Crystal record: V4Fe4Zn3Cu (I4mm)

This crystal was modelled from VRuZn (P4/nmm; itself a constructed crystal) by replacing 25% of the Zn by Cu in an ordered pattern, then replacing Ru by Fe.

How was it computed?
The geometry is from r2SCAN (VASP, 500 eV cutoff) under symmetry constraints. Values from PBEsol (VASP) and the machine-learned potential SevenNet-0 follow a separate relaxation.

Computing times, on virtual CPUs of a shared Intel Xeon server
Method | k-points | One run
r2SCAN (VASP) | 7×7×7 | 6.5 min on 16 CPUs
PBEsol (VASP) | 7×7×7 | 5.4 min on 12 CPUs
SevenNet-0 | n/a | under 1 s on 1 CPU
One run is the wall time to compute the 12-atom cell from scratch, at fixed geometry with those k-points, plus any analysis of its bands, orbitals and charges, which differs between methods.

r2SCAN tends to overstate a metal's moments. The density of states is a broadened average over interpolated bands, and can be 20% or more from the value at the Fermi level itself. The spins were started parallel, and another order may lie lower.

Where are the atoms?
The crystal is tetragonal (I4mm). Its primitive cell in POSCAR format:
V4Fe4Zn3Cu
1.0
-2.9483 2.9483 0
-2.9483 -2.9483 0
2.9483 0 8.6268
V Cu Zn Fe
4 1 3 4
Direct
0.7976 0.7976 0.0952
0.2968 0.2968 0.0936
0.7027 0.2027 0.9053
0.2027 0.7027 0.9053
0.9586 0.9586 0.4172
0.4555 0.4555 0.4111
0.5425 0.0425 0.585
0.0425 0.5425 0.585
0.1293 0.1293 0.7586
0.6301 0.6301 0.7603
0.3709 0.8709 0.2417
0.8709 0.3709 0.2417

What does the calculation predict?
Property | Method and value
Formation energy (eV/atom) | PBEsol gives −0.136, SevenNet-0 gives −0.122
Spin moment per atom (μB) | PBEsol gives 0.02
Volume per atom (Å³) | PBEsol gives 11.86, SevenNet-0 gives 12.66
Bulk modulus (GPa) | SevenNet-0 gives 177
Density of states within 0.4 eV of E_F (states/eV per atom) | PBEsol gives 0.70

What is known of its stability?
At 0 K, SevenNet-0 finds no imaginary vibration in a supercell of 48 atoms.